Relaxed structures from a DFT study of an O vacancy near the interface of orthorhombic Hf0.5Zr0.5O2(100) on amorphous SiO2

They can include metastable forms and reference structures, such as a clean host or a free molecule. Learned potentials proposed many of the starting structures, and made any amorphous part.

A reaction's end (H2Hf25O173Si37Zr25), relaxed in r2SCAN:
262
Lattice="11.3069 0 0 0.0483 11.343 0 0 0 25.8547" pbc="T T T"
O 11.185 10.26 0.044
O 2.877 5.987 0.149
O 6.705 1.077 0.211
O 4.96 7.633 0.204
O 7.277 8.837 0.215
O 9.294 1.905 0.316
O 0.359 6.778 0.278
O 4.85 4.103 0.414
O 2.453 10.898 0.362
Zr 2.417 1.849 0.947
Hf 1.095 4.973 0.942
Zr 9.109 4.136 0.968
Hf 3.561 9.258 0.991
Zr 11.292 8.59 1.186
Zr 4.645 5.834 1.297
Zr 6.827 10.674 1.276
Hf 10.464 0.617 1.447
Hf 5.9 2.789 1.396
Hf 8.229 7.402 1.375
O 8.796 10.756 1.736
O 4.237 1.607 1.781
O 10.917 3.704 1.84
O 6.604 6.195 1.841
O 1.871 8.451 1.847
O 2.029 3.429 2.432
O 5.292 10.105 2.384
O 0.938 1.108 2.467
O 7.69 3.335 2.456
O 9.893 7.945 2.543
O 8.901 5.628 2.58
O 4.168 7.929 2.634
O 3.197 5.607 2.662
O 11.04 10.245 2.69
O 6.475 1.035 2.765
O 0.696 6.169 2.917
O 7.468 8.718 2.924
O 5.286 4.063 3.01
O 9.793 1.628 3.121
O 3 10.755 3.064
Zr 4.582 0.53 3.626
Zr 0.266 2.874 3.625
Zr 2.43 7.363 3.611
Zr 7.067 5.144 3.659
Zr 9.268 9.724 3.718
Hf 7.949 1.836 4.03
Hf 3.427 4.113 4.03
Hf 10.312 6.332 4.014
Hf 5.645 8.625 3.951
Hf 1.252 10.912 3.997
O 3.5 2.026 4.468
O 10.339 4.271 4.512
O 5.825 6.567 4.452
O 1.242 8.819 4.489
O 8.094 11.124 4.52
O 9.579 8.125 5.048
O 5.073 10.371 5.034
O 0.514 1.32 5.062
O 7.3 3.591 5.072
O 2.756 5.857 5.125
O 1.681 3.597 5.233
O 8.477 5.865 5.215
O 6.194 1.329 5.346
O 3.948 8.125 5.254
O 10.722 10.418 5.287
O 4.689 4.294 5.717
O 0.185 6.556 5.718
O 6.971 8.844 5.655
O 2.471 11.121 5.74
O 9.177 2.048 5.767
Zr 2.319 1.847 6.303
Zr 9.123 4.12 6.302
Zr 4.588 6.389 6.283
Zr 0.084 8.672 6.282
Zr 6.868 10.926 6.295
Hf 10.387 0.675 6.634
Hf 8.136 7.472 6.589
Hf 3.66 9.725 6.62
Hf 5.877 2.918 6.668
Hf 1.379 5.184 6.663
O 6.447 6.271 7.098
O 1.943 8.586 7.117
O 4.145 1.782 7.194
O 10.967 4.014 7.169
O 8.704 10.875 7.154
O 9.905 8.007 7.641
O 0.85 1.187 7.665
O 7.649 3.476 7.724
O 3.165 5.709 7.7
O 5.412 10.288 7.668
O 8.801 5.741 7.841
O 2.012 3.449 7.933
O 4.299 8.031 7.867
O 11.057 10.279 7.864
O 6.531 1.221 7.974
O 0.773 6.326 8.345
O 7.529 8.614 8.314
O 9.787 1.787 8.439
O 5.264 4.006 8.419
O 3.063 10.853 8.401
Zr 6.975 5.268 8.914
Zr 2.52 7.509 8.885
Zr 9.217 9.814 8.909
Zr 4.759 0.69 8.98
Zr 0.199 2.951 8.972
Hf 10.227 6.496 9.18
Hf 1.222 10.925 9.197
Hf 7.953 1.964 9.349
Hf 3.447 4.109 9.338
Hf 5.726 8.77 9.293
O 5.735 6.669 9.676
O 1.228 8.865 9.653
O 10.325 4.424 9.802
O 8.162 11.293 9.872
O 3.522 2.025 9.989
O 0.595 1.305 10.244
O 9.637 8.233 10.24
O 2.774 5.902 10.253
O 5.168 10.516 10.275
O 7.341 3.754 10.41
O 8.447 6.043 10.412
O 10.7 10.492 10.428
O 3.92 8.268 10.544
O 6.19 1.52 10.631
O 1.627 3.642 10.595
O 7.049 8.992 10.947
O 4.69 4.35 11.047
O 0.042 6.64 11.004
O 9.205 2.247 11.156
O 2.264 10.93 11.172
Zr 4.52 6.472 11.442
Zr 9.09 4.336 11.498
Zr 0.169 8.755 11.459
Zr 2.22 1.673 11.562
Zr 6.813 11.021 11.666
Hf 10.177 0.554 11.802
Hf 1.303 5.378 11.821
Hf 8.291 7.63 11.85
Hf 5.956 3.095 12.091
O 6.446 6.446 12.162
O 1.871 8.29 12.281
Hf 3.402 9.577 12.3
O 10.946 4.096 12.463
O 8.565 11.181 12.529
O 3.08 5.895 12.828
O 3.57 1.1 12.946
O 0.338 1.655 12.871
O 9.941 8.279 12.9
O 8.836 5.878 13.015
O 11.072 10.411 13.035
O 6.18 1.318 13.15
O 5.215 10.449 13.08
O 2.06 3.412 13.168
O 7.509 3.868 13.195
O 4.676 7.828 13.173
Si 0.424 3.146 13.514
O 7.347 8.367 13.544
O 4.668 3.51 13.607
Si 6.16 7.319 13.574
Si 4.87 0.565 13.772
O 0.874 5.907 13.772
Si 7.839 5.203 14.13
Si 10.416 9.329 14.071
O 2.746 9.924 14.169
Si 2.357 6.18 14.317
Si 3.272 3.586 14.36
O 6.536 6.094 14.618
O 0.379 8.706 14.839
H 10.211 1.844 14.854
H 0.24 3.494 14.9
O 2.969 4.944 15.172
O 2.642 7.492 15.182
Si 1.951 8.96 15.177
O 9.284 9.632 15.191
O 4.784 0.696 15.398
O 2.884 2.4 15.406
O 8.688 4.914 15.473
O 0.23 0.082 15.997
Si 10.681 1.43 16.176
Si 4.087 1.847 16.333
O 9.469 7.304 16.378
O 5.049 3.161 16.512
Si 9.39 5.729 16.7
Si 9.248 8.893 16.653
O 1.878 9.52 16.717
O 9.307 1.129 16.973
O 0.251 2.531 17.01
O 10.793 4.987 17.013
Si 0.583 10.36 17.195
O 7.472 3.005 17.362
O 7.826 9.117 17.454
O 10.533 9.479 17.471
Si 6.011 3.567 17.742
O 3.625 1.403 17.83
Si 11.026 3.712 18.003
Si 8.578 2.076 18.058
O 6.09 5.146 18.119
O 8.631 5.532 18.096
O 0.912 11.245 18.517
O 9.707 3.052 18.706
Si 7.08 8.859 18.903
O 5.482 2.758 19.032
Si 7.334 5.765 18.994
O 7.839 1.075 19.07
O 0.693 4.192 19.195
O 5.458 8.98 19.154
Si 4.204 1.816 19.311
O 7.333 7.33 19.315
O 1.179 6.807 19.611
O 7.757 9.89 19.945
O 10.033 11.195 19.924
Si 0.287 10.883 19.966
O 4.676 0.489 20.082
O 0.53 9.308 20.104
Si 8.46 11.326 20.112
Si 1.127 5.319 20.265
O 3.061 8.575 20.323
O 3.241 2.594 20.376
O 7.451 4.976 20.39
Si 1.514 8.121 20.514
Si 4.659 8.698 20.565
O 2.617 5.044 20.811
O 0.881 0.393 21.161
O 5.051 4.292 21.199
O 5.199 7.372 21.331
Si 3.528 3.859 21.389
O 8.123 0.594 21.553
O 0.189 5.383 21.602
O 4.972 9.867 21.648
Si 4.639 0.103 21.662
Si 6.568 4.513 21.66
O 1.083 7.801 22.044
O 7.215 3.122 22.155
O 3.214 0.397 22.309
O 5.728 0.96 22.498
Si 7.234 1.545 22.473
Si 1.646 0.62 22.552
O 6.504 5.67 22.804
Si 0.463 6.487 22.78
Si 5.481 6.936 22.871
O 3.305 3.654 22.987
O 1.35 2.098 23.145
O 4.104 6.6 23.636
O 10.416 6.683 23.641
O 6.19 8.141 23.721
O 1.222 10.89 23.682
O 1.626 6.111 23.828
O 8.032 1.406 23.867
Si 2.466 2.831 24.111
Si 2.827 6.882 24.627
O 3.282 1.721 24.94
O 2.677 8.424 25.102
Si 10.201 6.427 25.247
Si 5.898 8.65 25.214
Si 1.136 11.088 25.268
Si 7.899 1.922 25.351
O 1.85 3.575 25.473
O 10.684 4.785 25.533
O 5.219 10.078 25.585
O 7.41 3.425 25.69
O 0.587 1.214 25.789
O 8.643 5.897 25.802
O 9.698 7.975 25.826

A reaction's end (H2Hf25O173Si37Zr25), relaxed in r2SCAN:
262
Lattice="11.3069 0 0 0.0483 11.343 0 0 0 25.8547" pbc="T T T"
O 11.19 10.26 0.019
O 6.737 1.053 0.119
O 2.87 6.004 0.111
O 4.936 7.658 0.232
O 9.306 1.855 0.253
O 0.354 6.771 0.279
O 7.261 8.839 0.27
O 4.882 4.114 0.387
O 2.444 10.922 0.369
Zr 9.11 4.101 0.931
Zr 2.414 1.832 0.955
Hf 1.096 4.973 0.951
Hf 3.547 9.301 1.071
Zr 11.288 8.589 1.172
Hf 5.909 2.765 1.334
Zr 4.628 5.837 1.278
Zr 6.827 10.701 1.272
Hf 10.458 0.596 1.429
Hf 8.226 7.378 1.388
O 8.792 10.725 1.734
O 4.249 1.583 1.773
O 10.913 3.674 1.82
O 6.583 6.182 1.843
O 1.853 8.43 1.871
O 7.676 3.308 2.41
O 2.016 3.39 2.45
O 5.317 10.072 2.409
O 0.924 1.074 2.463
O 9.905 7.912 2.543
O 3.172 5.566 2.631
O 8.885 5.593 2.579
O 6.478 1.016 2.727
O 4.15 7.9 2.663
O 11.029 10.219 2.68
O 0.681 6.115 2.924
O 5.272 4.017 2.994
O 7.481 8.642 2.974
O 3 10.71 3.026
O 9.772 1.61 3.099
Zr 4.591 0.5 3.622
Zr 0.247 2.839 3.62
Zr 7.044 5.102 3.643
Zr 2.41 7.316 3.622
Zr 9.257 9.68 3.72
Hf 7.937 1.801 4.017
Hf 3.416 4.065 4.013
Hf 10.29 6.286 4.015
Hf 5.643 8.576 3.965
Hf 1.243 10.869 3.985
O 3.474 1.972 4.455
O 10.319 4.224 4.519
O 5.806 6.512 4.466
O 1.231 8.779 4.498
O 8.07 11.086 4.512
O 0.488 1.27 5.043
O 5.047 10.324 5.033
O 7.281 3.542 5.057
O 2.74 5.797 5.116
O 9.559 8.074 5.053
O 1.663 3.542 5.247
O 8.457 5.812 5.227
O 6.158 1.285 5.324
O 3.93 8.067 5.269
O 10.702 10.369 5.276
O 4.667 4.236 5.718
O 0.172 6.504 5.72
O 6.947 8.794 5.679
O 2.454 11.067 5.725
O 9.149 1.997 5.763
Zr 2.285 1.787 6.299
Zr 9.088 4.067 6.31
Zr 4.557 6.329 6.292
Zr 0.057 8.616 6.284
Zr 6.831 10.879 6.293
Hf 10.351 0.616 6.624
Hf 8.106 7.409 6.6
Hf 3.628 9.661 6.623
Hf 5.84 2.864 6.67
Hf 1.343 5.12 6.673
O 6.415 6.21 7.118
O 1.907 8.531 7.137
O 4.113 1.727 7.189
O 10.925 3.962 7.189
O 8.668 10.808 7.155
O 0.809 1.12 7.637
O 9.873 7.937 7.65
O 7.602 3.421 7.736
O 3.123 5.642 7.704
O 5.379 10.221 7.662
O 11.024 10.208 7.847
O 8.766 5.67 7.869
O 4.254 7.962 7.877
O 6.498 1.154 7.97
O 1.962 3.385 7.972
O 7.489 8.539 8.333
O 9.742 1.738 8.438
O 5.214 3.934 8.442
O 0.726 6.252 8.364
O 3.032 10.799 8.391
Zr 6.922 5.209 8.942
Zr 2.481 7.414 8.906
Zr 9.185 9.733 8.896
Zr 4.716 0.636 8.979
Zr 0.155 2.867 8.984
Hf 10.187 6.409 9.211
Hf 1.193 10.829 9.182
Hf 5.675 8.689 9.296
Hf 7.9 1.912 9.361
Hf 3.4 4.028 9.377
O 5.661 6.589 9.699
O 1.187 8.768 9.671
O 10.311 4.338 9.889
O 8.175 11.249 9.895
O 3.474 1.955 9.993
O 0.569 1.205 10.186
O 9.589 8.145 10.246
O 2.69 5.806 10.287
O 5.129 10.449 10.258
O 8.396 5.963 10.434
O 10.669 10.386 10.385
O 7.288 3.699 10.459
O 6.141 1.461 10.634
O 3.86 8.193 10.568
O 1.569 3.527 10.701
O 6.979 8.921 10.945
O 4.632 4.284 11.075
O 11.283 6.519 11.073
O 9.135 2.177 11.161
O 2.248 10.851 11.166
Zr 4.415 6.395 11.479
Zr 0.114 8.659 11.467
Zr 2.155 1.573 11.58
Zr 9.044 4.26 11.551
Hf 10.049 0.433 11.717
Zr 6.725 10.948 11.659
Hf 1.173 5.222 11.949
Hf 8.216 7.563 11.852
Hf 5.904 3.058 12.135
O 6.354 6.378 12.181
O 1.803 8.236 12.328
Hf 3.331 9.505 12.342
O 8.49 10.975 12.492
O 0.29 1.472 12.734
O 10.801 3.915 12.732
O 2.947 5.833 12.875
O 9.869 8.201 12.903
O 3.508 1.064 12.994
O 8.765 5.83 13.019
O 11.008 10.332 12.962
O 5.147 10.404 13.101
O 6.127 1.27 13.155
O 4.586 7.751 13.219
O 7.447 3.83 13.28
O 1.881 3.306 13.372
O 7.266 8.303 13.543
O 4.564 3.493 13.612
Si 6.084 7.252 13.592
Si 0.274 2.81 13.664
Si 4.819 0.524 13.8
H 8.936 1.997 13.882
O 0.761 5.867 13.863
H 8.879 1.264 13.998
Si 10.312 9.309 14.023
Si 7.806 5.188 14.183
O 2.663 9.902 14.194
Si 3.195 3.574 14.425
Si 2.244 6.174 14.384
O 6.477 6.049 14.651
O 0.254 8.75 14.868
O 9.158 9.698 15.088
O 2.913 4.951 15.225
Si 1.822 8.997 15.223
O 2.483 7.505 15.252
O 4.804 0.679 15.43
O 2.95 2.401 15.513
O 8.706 5.041 15.521
O 0.349 0.431 15.904
Si 11.21 1.994 15.887
O 9.637 1.975 16.319
Si 4.183 1.856 16.394
O 9.445 7.466 16.448
O 5.187 3.137 16.578
Si 9.154 9.062 16.594
Si 9.421 5.878 16.731
O 1.71 9.689 16.712
O 0.7 2.897 16.981
O 10.878 5.221 17
Si 0.471 10.665 17.112
O 10.377 9.839 17.347
O 7.607 3.094 17.442
O 7.721 9.259 17.371
Si 8.934 2.267 17.752
Si 6.131 3.575 17.821
O 3.714 1.438 17.896
Si 11.266 3.961 17.96
O 8.697 5.615 18.138
O 6.158 5.158 18.2
O 0.642 0.193 18.471
O 8.546 0.904 18.52
O 9.986 3.171 18.595
Si 7.078 8.997 18.863
Si 7.391 5.872 19.024
O 5.633 2.72 19.101
O 0.884 4.413 19.184
O 7.361 7.46 19.24
O 5.475 9.102 19.199
Si 4.289 1.86 19.372
O 1.417 6.953 19.651
O 7.803 10.074 19.828
Si 8.577 0.116 19.932
O 0.736 9.449 19.883
Si 0.365 11.002 19.97
O 4.684 0.512 20.141
Si 1.277 5.48 20.31
O 3.353 2.689 20.423
O 10.129 11.139 20.354
O 7.528 5.173 20.468
Si 1.607 8.292 20.543
O 3.154 8.766 20.539
Si 4.763 8.827 20.652
O 2.709 5.135 20.942
O 1.133 0.452 21.101
O 7.982 1.063 21.081
O 5.151 4.383 21.233
O 5.289 7.465 21.357
Si 3.635 3.937 21.457
O 0.234 5.558 21.56
Si 4.746 0.18 21.73
Si 6.647 4.674 21.726
O 5.188 9.967 21.73
O 0.96 8.02 22.014
O 7.315 3.327 22.286
O 3.339 0.402 22.44
Si 7.302 1.725 22.363
O 5.806 1.132 22.49
Si 1.762 0.656 22.563
Si 0.441 6.655 22.754
O 6.541 5.797 22.889
Si 5.505 7.045 22.911
O 1.456 2.14 23.139
O 3.423 3.7 23.054
O 4.11 6.713 23.637
O 10.399 6.728 23.641
O 8.127 1.388 23.727
O 1.243 10.934 23.659
O 1.631 6.283 23.767
O 6.197 8.246 23.767
Si 2.548 2.863 24.141
Si 2.828 6.968 24.633
O 3.34 1.745 24.98
Si 7.936 1.885 25.237
Si 10.197 6.425 25.242
O 2.663 8.491 25.154
Si 5.88 8.687 25.269
Si 1.14 11.097 25.251
O 1.879 3.585 25.488
O 10.693 4.783 25.515
O 7.445 3.387 25.607
O 5.205 10.112 25.644
O 0.592 1.222 25.778
O 8.645 5.88 25.804
O 9.684 7.968 25.834

A reaction's end (H2Hf25O173Si37Zr25), relaxed in r2SCAN:
262
Lattice="11.3069 0 0 0.0483 11.343 0 0 0 25.8547" pbc="T T T"
O 11.184 10.26 0.044
O 6.704 1.076 0.211
O 2.876 5.986 0.15
O 4.959 7.633 0.205
O 7.276 8.836 0.216
O 9.293 1.904 0.317
O 0.358 6.777 0.279
O 4.849 4.102 0.415
O 2.452 10.898 0.362
Zr 2.417 1.848 0.947
Hf 1.094 4.972 0.942
Zr 9.108 4.135 0.968
Hf 3.561 9.258 0.993
Zr 11.291 8.589 1.185
Zr 4.644 5.833 1.297
Zr 6.826 10.673 1.276
Hf 10.463 0.616 1.447
Hf 5.899 2.788 1.396
Hf 8.229 7.401 1.375
O 8.795 10.755 1.737
O 4.236 1.605 1.781
O 10.916 3.703 1.841
O 6.603 6.194 1.842
O 1.87 8.451 1.848
O 2.028 3.428 2.433
O 5.292 10.104 2.385
O 0.937 1.107 2.468
O 7.69 3.334 2.457
O 9.893 7.944 2.543
O 8.9 5.627 2.58
O 4.167 7.928 2.634
O 3.198 5.606 2.663
O 11.039 10.244 2.691
O 6.474 1.034 2.765
O 0.696 6.167 2.917
O 7.468 8.716 2.925
O 5.285 4.06 3.011
O 9.793 1.627 3.122
O 3 10.753 3.064
Zr 4.581 0.529 3.626
Zr 0.265 2.873 3.625
Zr 2.429 7.362 3.611
Zr 7.067 5.142 3.659
Zr 9.267 9.722 3.718
Hf 7.949 1.835 4.031
Hf 3.426 4.111 4.031
Hf 10.312 6.33 4.014
Hf 5.645 8.624 3.952
Hf 1.251 10.911 3.997
O 3.499 2.024 4.468
O 10.339 4.27 4.513
O 5.824 6.566 4.453
O 1.241 8.818 4.49
O 8.094 11.123 4.521
O 9.578 8.124 5.048
O 5.072 10.37 5.035
O 0.514 1.319 5.063
O 7.299 3.589 5.072
O 2.756 5.856 5.125
O 1.68 3.595 5.233
O 8.476 5.863 5.216
O 6.194 1.327 5.347
O 3.947 8.123 5.255
O 10.721 10.416 5.287
O 4.687 4.292 5.718
O 0.184 6.554 5.718
O 6.97 8.842 5.656
O 2.47 11.12 5.741
O 9.177 2.046 5.768
Zr 2.318 1.846 6.304
Zr 9.123 4.119 6.302
Zr 4.588 6.388 6.284
Zr 0.083 8.671 6.282
Zr 6.867 10.924 6.295
Hf 10.386 0.674 6.634
Hf 8.135 7.47 6.589
Hf 3.659 9.723 6.62
Hf 5.876 2.917 6.668
Hf 1.378 5.182 6.663
O 6.447 6.269 7.099
O 1.942 8.585 7.118
O 4.144 1.781 7.195
O 10.966 4.012 7.17
O 8.703 10.874 7.154
O 9.904 8.006 7.642
O 0.849 1.186 7.666
O 7.648 3.474 7.725
O 3.163 5.708 7.701
O 5.411 10.286 7.668
O 8.8 5.739 7.842
O 2.011 3.447 7.933
O 4.298 8.03 7.867
O 11.056 10.277 7.865
O 6.53 1.22 7.975
O 0.772 6.325 8.346
O 7.528 8.613 8.314
O 9.787 1.786 8.44
O 5.264 4.004 8.42
O 3.062 10.851 8.402
Zr 6.974 5.266 8.915
Zr 2.519 7.508 8.885
Zr 9.216 9.812 8.909
Zr 4.758 0.688 8.981
Zr 0.198 2.95 8.972
Hf 10.226 6.494 9.18
Hf 1.221 10.924 9.197
Hf 7.952 1.963 9.349
Hf 3.446 4.108 9.339
Hf 5.725 8.768 9.293
O 5.734 6.668 9.677
O 1.227 8.864 9.653
O 10.324 4.422 9.803
O 8.161 11.291 9.872
O 3.52 2.023 9.989
O 0.594 1.304 10.245
O 9.636 8.231 10.24
O 2.774 5.9 10.253
O 5.167 10.514 10.276
O 7.34 3.753 10.41
O 8.446 6.041 10.412
O 10.698 10.492 10.428
O 3.919 8.267 10.544
O 6.189 1.519 10.632
O 1.626 3.641 10.596
O 7.048 8.991 10.947
O 4.689 4.348 11.047
O 0.041 6.639 11.004
O 9.205 2.245 11.156
O 2.263 10.929 11.173
Zr 4.519 6.47 11.443
Zr 9.089 4.335 11.499
Zr 0.168 8.754 11.46
Zr 2.219 1.672 11.562
Zr 6.813 11.019 11.667
Hf 10.177 0.553 11.803
Hf 1.302 5.377 11.821
Hf 8.29 7.628 11.85
Hf 5.955 3.093 12.092
O 6.445 6.445 12.162
O 1.869 8.29 12.281
Hf 3.401 9.575 12.299
O 10.945 4.095 12.463
O 8.565 11.18 12.528
O 3.079 5.894 12.828
O 3.57 1.1 12.945
O 0.337 1.654 12.872
O 9.94 8.278 12.9
O 8.835 5.877 13.015
O 11.071 10.41 13.035
O 5.214 10.448 13.08
O 6.179 1.317 13.151
O 2.059 3.411 13.169
O 7.509 3.867 13.195
O 4.675 7.826 13.173
Si 0.424 3.145 13.515
O 7.346 8.366 13.544
O 4.668 3.509 13.608
Si 6.159 7.317 13.575
Si 4.869 0.564 13.772
O 0.873 5.905 13.772
Si 7.838 5.202 14.13
Si 10.415 9.329 14.071
O 2.745 9.923 14.169
Si 2.355 6.179 14.317
Si 3.271 3.585 14.36
O 6.536 6.092 14.618
O 0.377 8.705 14.839
H 10.209 1.845 14.856
H 0.239 3.494 14.9
O 2.968 4.944 15.172
O 2.64 7.491 15.181
Si 1.949 8.96 15.177
O 9.282 9.631 15.191
O 4.783 0.695 15.398
O 2.884 2.399 15.406
O 8.688 4.913 15.473
O 0.228 0.082 15.997
Si 10.68 1.431 16.178
Si 4.086 1.846 16.334
O 9.469 7.303 16.377
O 5.048 3.16 16.512
Si 9.39 5.728 16.7
Si 9.247 8.892 16.652
O 1.877 9.52 16.716
O 9.306 1.128 16.976
O 0.251 2.53 17.012
O 10.793 4.986 17.013
Si 0.581 10.36 17.195
O 7.472 3.005 17.362
O 7.824 9.116 17.453
O 10.531 9.479 17.471
Si 6.011 3.567 17.741
O 3.625 1.403 17.831
Si 11.026 3.713 18.003
Si 8.578 2.077 18.06
O 6.09 5.146 18.118
O 8.631 5.533 18.096
O 0.91 11.245 18.517
O 9.706 3.053 18.706
Si 7.079 8.858 18.902
O 5.481 2.759 19.032
Si 7.333 5.765 18.993
O 7.839 1.078 19.073
O 0.693 4.192 19.196
O 5.457 8.98 19.154
Si 4.204 1.817 19.311
O 7.332 7.33 19.315
O 1.178 6.808 19.612
O 7.756 9.89 19.943
O 10.032 11.195 19.926
Si 0.286 10.883 19.967
O 4.678 0.49 20.083
O 0.529 9.308 20.104
Si 8.459 11.325 20.113
Si 1.127 5.319 20.266
O 3.06 8.574 20.324
O 3.24 2.595 20.376
O 7.45 4.976 20.389
Si 1.513 8.121 20.515
Si 4.659 8.698 20.566
O 2.617 5.045 20.811
O 0.881 0.392 21.161
O 5.05 4.292 21.2
O 5.199 7.372 21.331
Si 3.528 3.859 21.389
O 8.12 0.59 21.555
O 0.189 5.382 21.603
O 4.972 9.867 21.649
Si 4.639 0.104 21.663
Si 6.568 4.512 21.66
O 1.081 7.801 22.045
O 7.214 3.12 22.152
O 3.213 0.397 22.308
O 5.727 0.959 22.501
Si 7.233 1.544 22.474
Si 1.645 0.619 22.553
O 6.504 5.669 22.804
Si 0.462 6.487 22.78
Si 5.48 6.935 22.871
O 3.304 3.654 22.987
O 1.349 2.098 23.145
O 4.104 6.599 23.636
O 10.415 6.681 23.642
O 6.189 8.14 23.722
O 1.221 10.889 23.682
O 1.625 6.111 23.829
O 8.032 1.408 23.867
Si 2.466 2.83 24.111
Si 2.827 6.881 24.628
O 3.282 1.72 24.941
O 2.676 8.423 25.103
Si 10.2 6.426 25.247
Si 5.897 8.649 25.214
Si 1.135 11.087 25.268
Si 7.898 1.921 25.352
O 1.85 3.574 25.473
O 10.684 4.784 25.533
O 5.218 10.077 25.585
O 7.409 3.425 25.691
O 0.586 1.213 25.79
O 8.642 5.896 25.802
O 9.697 7.974 25.826
